Relaxed structures: Zn2GeTe4

One point defect at a time was put into Zn2GeTe4: Te-on-Zn antisite; Ge vacancy; Te vacancy. The perfect cell has 35 atoms. Its lattice was held, and the atoms relaxed.

Zn2GeTe4 (I-42m), relaxed in r2SCAN+D3(BJ):
{"group": "I-42m", "cell": {"a": 6.055, "c": 11.533}, "sites": [["Ge", "2a", 0, 0, 0], ["Te", "8i", 0.2401, 0.2401, 0.3828], ["Zn", "4d", 0, 0.5, 0.25]]}

A neutral Te-on-Zn antisite in Zn2GeTe4 (I-42m), 35-atom cell, relaxed in r2SCAN:
{"group": "I-4", "cell": {"a": 13.685, "c": 11.588}, "sites": [["Ge", "2c", 0, 0.5, 0.25], ["Ge", "8g", 0.098, 0.7922, 0.7406], ["Te", "2a", 0, 0, 0], ["Te", "8g", 0.0461, 0.6353, 0.6239], ["Te", "8g", 0.0489, 0.1506, 0.3694], ["Te", "8g", 0.0531, 0.6592, 0.1387], ["Te", "8g", 0.0677, 0.1629, 0.842], ["Te", "8g", 0.2494, 0.7495, 0.8713], ["Zn", "2b", 0, 0, 0.5], ["Zn", "8g", 0.0959, 0.2993, 0.003], ["Zn", "8g", 0.1008, 0.3026, 0.4959]]}

A neutral Te-on-Zn antisite in Zn2GeTe4 (I-42m), 35-atom cell, relaxed in PBEsol:
{"group": "I-4", "cell": {"a": 13.417, "c": 11.54}, "sites": [["Ge", "2c", 0, 0.5, 0.25], ["Ge", "8g", 0.0963, 0.7918, 0.7395], ["Te", "2a", 0, 0, 0], ["Te", "8g", 0.0418, 0.1525, 0.3663], ["Te", "8g", 0.0423, 0.6258, 0.6262], ["Te", "8g", 0.0541, 0.6649, 0.1414], ["Te", "8g", 0.0772, 0.1608, 0.8457], ["Te", "8g", 0.2438, 0.2446, 0.6333], ["Zn", "2b", 0, 0, 0.5], ["Zn", "8g", 0.0989, 0.3016, 0.006], ["Zn", "8g", 0.1, 0.3033, 0.4943]]}

A neutral Ge vacancy in Zn2GeTe4 (I-42m), 35-atom cell, relaxed in r2SCAN:
{"group": "I-4", "cell": {"a": 13.685, "c": 11.588}, "sites": [["Ge", "8g", 0.1055, 0.3114, 0.0062], ["Te", "8g", 0.0341, 0.0981, 0.3585], ["Te", "8g", 0.0383, 0.6569, 0.6193], ["Te", "8g", 0.0508, 0.1564, 0.8994], ["Te", "8g", 0.0534, 0.647, 0.1192], ["Te", "8g", 0.2421, 0.2449, 0.624], ["Zn", "2c", 0, 0.5, 0.25], ["Zn", "2d", 0, 0.5, 0.75], ["Zn", "8g", 0.0968, 0.7993, 0.7617], ["Zn", "8g", 0.0983, 0.8062, 0.2359]]}

A neutral Ge vacancy in Zn2GeTe4 (I-42m), 35-atom cell, relaxed in PBEsol:
{"group": "I-4", "cell": {"a": 13.417, "c": 11.54}, "sites": [["Ge", "8g", 0.1052, 0.3115, 0.0058], ["Te", "8g", 0.0336, 0.6583, 0.6181], ["Te", "8g", 0.035, 0.0998, 0.3636], ["Te", "8g", 0.0491, 0.1524, 0.8999], ["Te", "8g", 0.0581, 0.6459, 0.1173], ["Te", "8g", 0.2379, 0.2463, 0.6217], ["Zn", "2c", 0, 0.5, 0.25], ["Zn", "2d", 0, 0.5, 0.75], ["Zn", "8g", 0.0974, 0.7992, 0.7606], ["Zn", "8g", 0.0979, 0.806, 0.2373]]}

A neutral Te vacancy in Zn2GeTe4 (I-42m), 35-atom cell, relaxed in r2SCAN:
34
Lattice="9.1802 3.0601 5.7939 -9.1802 -3.0601 5.7939 3.0601 -9.1802 5.7939" pbc="T T T"
Zn 3.382 0.396 2.584
Te -1.475 -4.711 4.495
Te 4.717 1.48 4.486
Ge 2.786 -2.796 5.559
Ge -3.04 -3.052 5.788
Te -1.42 -1.528 7.15
Te -1.482 -7.582 7.183
Te 4.555 -7.551 7.186
Te -4.606 -4.635 7.186
Te 1.525 -4.621 7.151
Te 4.615 -1.558 7.163
Te 7.553 1.564 7.18
Zn 8.785 -0.332 8.377
Zn 2.976 -6.054 8.748
Zn 0.031 -3.157 8.689
Zn 6.082 -3.077 8.684
Zn 3.127 -0.052 8.674
Zn -0.045 -9.12 8.776
Zn -3.083 -6.183 8.786
Te 10.72 -4.566 10.229
Te 1.594 -1.608 10.211
Te -1.588 -10.675 10.256
Te 1.588 -7.706 10.283
Te -4.601 -7.644 10.312
Te -1.577 -4.559 10.262
Te 4.572 -4.575 10.259
Ge -0.005 -6.139 11.609
Ge 6.14 -6.131 11.631
Ge 0.047 -0.039 11.574
Te -1.545 -7.713 13.003
Te 4.578 -7.747 12.95
Te 1.592 -4.573 12.99
Zn 0.091 -9.192 14.477
Zn 3.171 -6.128 14.541

A neutral Te vacancy in Zn2GeTe4 (I-42m), 35-atom cell, relaxed in PBEsol:
34
Lattice="9.0001 3 5.7698 -9.0001 -3 5.7698 3 -9.0001 5.7698" pbc="T T T"
Zn 3.309 0.379 2.573
Te -1.376 -4.658 4.509
Te 4.656 1.387 4.49
Ge 2.754 -2.759 5.526
Ge -2.979 -2.991 5.76
Te -1.401 -7.382 7.129
Te 4.494 -7.336 7.12
Te -4.559 -4.595 7.131
Te 1.457 -4.571 7.101
Te 4.57 -1.488 7.119
Te -1.355 -1.448 7.104
Te 7.331 1.492 7.117
Zn 8.621 -0.327 8.348
Zn 3.058 -0.041 8.645
Zn -0.043 -8.936 8.743
Zn -3.016 -6.056 8.737
Zn 2.92 -5.938 8.725
Zn 0.025 -3.082 8.653
Zn 5.989 -3.005 8.665
Te -1.61 -10.418 10.239
Te -1.593 -4.415 10.233
Te 4.45 -4.435 10.24
Te 10.449 -4.435 10.199
Te 1.602 -1.614 10.19
Te -4.453 -7.554 10.288
Te 1.596 -7.59 10.269
Ge 0.031 -0.034 11.528
Ge -0.01 -6.008 11.563
Ge 6.023 -6.012 11.591
Te -1.567 -7.601 12.926
Te 4.437 -7.641 12.879
Te 1.615 -4.435 12.912
Zn 0.067 -9.025 14.419
Zn 3.095 -6.015 14.472

A neutral Te vacancy in Zn2GeTe4 (I-42m), 35-atom cell, relaxed in r2SCAN+D3(BJ):
34
Lattice="9.0819 3.0273 5.7666 -9.0819 -3.0273 5.7666 3.0273 -9.0819 5.7666" pbc="T T T"
Zn 3.325 0.351 2.611
Te -1.448 -4.675 4.486
Te 4.682 1.44 4.479
Ge 2.749 -2.76 5.496
Ge -3.019 -3.022 5.764
Te -1.446 -7.487 7.138
Te 1.489 -4.576 7.09
Te -1.391 -1.491 7.094
Te 4.571 -1.524 7.105
Te 4.523 -7.462 7.156
Te -4.579 -4.617 7.151
Te 7.463 1.53 7.155
Zn 8.731 -0.31 8.378
Zn 0.027 -3.114 8.641
Zn 6.017 -3.037 8.634
Zn 3.088 -0.05 8.63
Zn -0.045 -9.021 8.741
Zn -3.041 -6.12 8.745
Zn 2.943 -5.976 8.696
Te -1.6 -10.543 10.218
Te 1.587 -7.624 10.237
Te -1.575 -4.483 10.22
Te 4.509 -4.502 10.216
Te 10.585 -4.505 10.189
Te 1.593 -1.608 10.172
Te -4.533 -7.587 10.275
Ge 0.044 -0.039 11.525
Ge 0 -6.058 11.559
Ge 6.073 -6.066 11.574
Te 4.507 -7.69 12.867
Te -1.543 -7.641 12.928
Te 1.608 -4.498 12.93
Zn 0.085 -9.1 14.405
Zn 3.139 -6.074 14.467
